Relaxed structures from a DFT study of an N dangling bond (backed by two Si and one Ga) near the interface of Si3N4 on the polar faces of GaN

They can include metastable forms and reference structures, such as a clean host or a free molecule. Learned potentials proposed many of the starting structures, and made any amorphous part.

A reaction's end (Ga75H21N146Si50), relaxed in HSE06:
292
Lattice="11.4786 0 0 -0.4415 11.4701 0 -0.2932 -0.2245 23.9293" pbc="T T T"
H 7.248 10.296 0.023
N 10.164 1.23 0.444
N 0.032 6.63 0.539
N 9.186 4.405 0.685
N 6.996 1.964 0.813
N 3.841 2.713 0.839
N 0.765 3.566 0.834
N 6.135 4.98 0.765
N 2.168 8.857 0.84
N 10.54 9.635 0.793
N 4.306 11.086 0.776
N 1.688 0.431 0.856
N 3.058 5.776 0.883
N 8.308 7.357 0.931
N 5.267 8.077 0.902
N 7.42 10.4 1.01
Ga 8.739 2.499 1.258
Ga 9.233 10.97 1.324
Ga 0.407 1.68 1.364
Ga 5.694 3.171 1.413
Ga 10.954 4.874 1.418
Ga 4.755 6.26 1.423
Ga 1.783 7.029 1.372
Ga 10.136 7.84 1.357
Ga 0.843 10.182 1.399
Ga 6.533 0.27 1.453
Ga 3.377 0.9 1.457
Ga 2.586 4.083 1.47
Ga 7.848 5.561 1.462
Ga 3.919 9.336 1.498
Ga 7.001 8.613 1.567
N 0.355 1.741 3.339
N 8.799 2.505 3.272
N 10.968 4.832 3.338
N 10.107 7.845 3.317
N 9.22 10.937 3.301
N 6.535 0.194 3.403
N 3.477 0.946 3.406
N 5.656 3.26 3.372
N 2.571 3.999 3.41
N 7.877 5.548 3.382
N 4.817 6.315 3.39
N 1.692 7.088 3.356
N 3.911 9.363 3.416
N 0.815 10.122 3.369
N 7.005 8.611 3.469
Ga 1.683 0.451 3.991
Ga 10.092 1.236 3.997
Ga 7.014 1.994 3.963
Ga 3.903 2.732 4.032
Ga 0.803 3.509 4.002
Ga 9.213 4.267 3.987
Ga 6.104 5.028 4.026
Ga 3.025 5.804 3.986
Ga -0.052 6.6 4.022
Ga 8.353 7.333 4.025
Ga 2.123 8.86 4.028
Ga 10.53 9.646 3.983
Ga 7.457 10.426 4.014
Ga 5.231 8.082 4.064
Ga 4.346 11.156 4.061
N 7.008 1.984 5.933
N 9.215 4.272 5.937
N 3.022 5.803 5.95
N 10.526 9.645 5.939
N 1.687 0.455 5.963
N 10.092 1.221 5.957
N 3.903 2.741 5.98
N 0.809 3.509 5.955
N 6.116 5.03 5.966
N -0.067 6.581 5.967
N 8.344 7.342 5.964
N 5.228 8.093 5.996
N 2.13 8.872 5.974
N 7.454 10.412 5.962
N 4.345 11.157 6.002
Ga 6.562 0.206 6.607
Ga 3.447 0.963 6.623
Ga 0.377 1.73 6.626
Ga 8.763 2.489 6.593
Ga 5.675 3.24 6.597
Ga 2.577 4.021 6.602
Ga 10.979 4.787 6.596
Ga 7.885 5.55 6.571
Ga 4.785 6.297 6.604
Ga 1.712 7.082 6.597
Ga 10.103 7.877 6.61
Ga 7.005 8.624 6.587
Ga 3.896 9.369 6.617
Ga 0.806 10.148 6.624
Ga 9.215 10.91 6.618
N 8.759 2.492 8.544
N 5.669 3.233 8.547
N 10.991 4.789 8.546
N 7.88 5.562 8.507
N 1.716 7.083 8.539
N 6.998 8.627 8.529
N 6.55 0.191 8.565
N 3.448 0.963 8.575
N 0.385 1.727 8.594
N 2.578 4.015 8.559
N 4.789 6.285 8.55
N 10.108 7.904 8.558
N 3.893 9.354 8.554
N 0.811 10.142 8.592
N 9.212 10.907 8.573
Ga 9.205 4.295 9.134
Ga -0.056 6.6 9.144
Ga 8.334 7.352 9.128
Ga 5.236 8.079 9.145
Ga 10.085 1.219 9.211
Ga 6.994 1.974 9.198
Ga 3.898 2.746 9.219
Ga 0.833 3.511 9.241
Ga 6.129 5.012 9.162
Ga 3.014 5.796 9.202
Ga 2.133 8.856 9.217
Ga 7.447 10.398 9.211
Ga 4.322 11.139 9.181
Ga 1.704 0.44 9.27
Ga 10.537 9.684 9.302
N 8.345 7.372 11.044
N 10.065 1.233 11.144
N 9.199 4.335 11.056
N 6.142 4.977 11.114
N 3.006 5.798 11.149
N -0.062 6.632 11.065
N 5.247 8.039 11.082
N 4.279 11.089 11.114
N 1.711 0.422 11.24
N 6.994 1.957 11.165
N 3.897 2.751 11.173
N 0.83 3.527 11.237
N 2.146 8.826 11.176
N 7.429 10.392 11.172
N 10.541 9.746 11.33
Ga 6.477 0.153 11.739
Ga 8.78 2.554 11.707
Ga 10.959 4.862 11.653
Ga 7.874 5.616 11.717
Ga 4.8 6.244 11.708
Ga 10.091 7.902 11.735
Ga 7 8.588 11.705
Ga 3.933 9.279 11.741
Ga 0.35 1.705 11.838
Ga 5.667 3.207 11.778
Ga 1.674 7.046 11.813
Ga 3.478 0.952 11.862
Ga 2.607 4.045 11.922
Ga 0.916 10.104 11.966
Ga 9.107 11.018 11.983
H 3.634 1.086 13.439
H 0.252 1.518 13.388
N 6.067 -0.004 13.568
N 8.975 2.942 13.554
N 10.802 5.193 13.592
N 8.095 5.765 13.634
N 5.019 6.081 13.606
N 10.001 7.816 13.64
N 6.985 8.262 13.596
N 1.401 7.121 13.742
N 4.063 8.66 13.742
N 2.949 4.27 13.805
N 8.994 0.015 13.875
N 5.578 3.117 13.886
N 1.58 9.797 13.948
H -0.007 4.532 14.005
H 6.548 3.375 14.099
Si 9.158 4.557 14.083
Si 8.403 7.405 14.147
H 4.276 9.598 14.113
Si 5.5 7.59 14.192
Si -0.217 6.825 14.263
Si 4.554 4.631 14.362
H 0.452 2.66 14.451
Si 2.396 8.317 14.474
Si 5.661 1.329 14.61
Si 8.874 1.632 14.647
Si 6.996 11.17 14.575
H 9.877 10.494 15.103
N 0.561 3.378 15.171
Si 0.969 10.589 15.242
N 7.289 1.361 15.295
Si 2.178 3.908 15.274
N 1.543 0.78 15.54
N 10.71 10.645 15.679
N 9.207 4.326 15.751
N 4.674 0.474 15.919
N 10.116 1.817 15.9
N 3.365 2.746 15.861
N 5.7 7.637 15.905
N 8.476 7.864 15.855
N 6.598 10.174 15.91
N -0.39 6.779 16.017
N 4.701 4.832 16.094
Si 10.604 3.45 16.166
N 2.809 8.037 16.171
Si -0.055 0.858 16.307
Si 3.057 1.183 16.295
H 9.067 5.12 16.358
N 1.947 5.25 16.408
Si 7.037 8.594 16.427
Si 9.802 7.564 16.897
Si 4.386 7.925 16.898
N 1.282 10.011 16.882
Si 5.293 10.864 16.903
Si 4.539 3.345 16.99
H 6.42 2.055 17.064
Si 3.443 5.394 17.205
Si 0.489 5.74 17.155
Si -0.339 10.188 17.349
N 4.249 9.579 17.513
N 11.066 4.203 17.611
Si 2.522 9.154 17.592
N 5.695 2.358 17.721
H 6.81 6.044 17.843
N 2.598 1.36 17.933
N 10.291 8.913 17.931
N -0.131 0.308 17.999
N 9.399 6.425 18.095
N 4.062 6.7 18.102
N 7.085 8.768 18.147
N 6.851 0.118 18.172
N 3.503 4.008 18.211
H 2.117 0.599 18.384
H 8.772 2.127 18.612
N 0.599 6.745 18.586
Si 7.927 5.984 18.8
Si 2.682 2.735 18.946
Si 7.367 10.359 18.873
Si 10.063 3.886 19.048
Si 5.909 1.275 19.148
N 9.656 2.2 19.107
N 8.359 4.421 19.343
N 2.107 8.847 19.322
Si 10.366 0.684 19.429
Si 10.568 6.505 19.378
N 8.982 10.672 19.49
Si 10.099 9.291 19.644
Si 6.505 8.123 19.712
Si 4.28 6.274 19.822
N 4.983 -0.069 19.95
Si 1.602 7.263 19.932
N 1.306 3.03 19.968
N 3.819 2.29 20.127
N 10.934 4.971 20.075
N 5.43 4.9 20.179
N 7.499 6.857 20.247
N 2.565 5.861 20.268
N 9.896 7.769 20.317
N 4.898 7.925 20.265
N 6.646 9.751 20.313
N 6.4 2.475 20.365
Si 7.115 4.039 20.441
N 2.144 0.317 20.501
Si 1.128 4.656 20.614
N -0.024 9.892 20.568
Si 1.725 10.06 20.571
Si 3.78 0.727 20.802
Si 4.901 3.361 20.761
Si 4.788 9.739 20.796
N 10.996 0.935 21.134
Si 1.139 1.602 21.053
H -0.379 10.704 21.087
N 0.695 7.36 21.544
Si 8.69 7.366 21.47
H 0.146 8.217 21.495
N 3.144 9.885 21.661
Si 7.265 10.089 21.914
N 8.375 0.275 22.149
N 7.367 4.298 22.176
N 0.774 4.827 22.322
N 8.204 8.74 22.317
N 4.522 3.627 22.417
N 9.546 6.022 22.359
N 5.534 10.145 22.395
H 7.572 0.819 22.481
N 4.076 0.932 22.476
Si 9.81 1.254 22.512
N 1.679 2.3 22.537
N 10.125 3.028 22.524
H 5.493 6.111 22.565
Si -0.167 6.232 22.646
Si 8.972 4.391 22.841
Si 5.79 4.715 22.945
Si 3.432 2.401 23.048
Si 0.382 3.349 23.044
Si 4.057 10.823 22.957
H 1.93 8.634 23.75
H 10.178 9.395 23.704
H 5.014 7.904 23.814
H 7.964 7.288 23.851
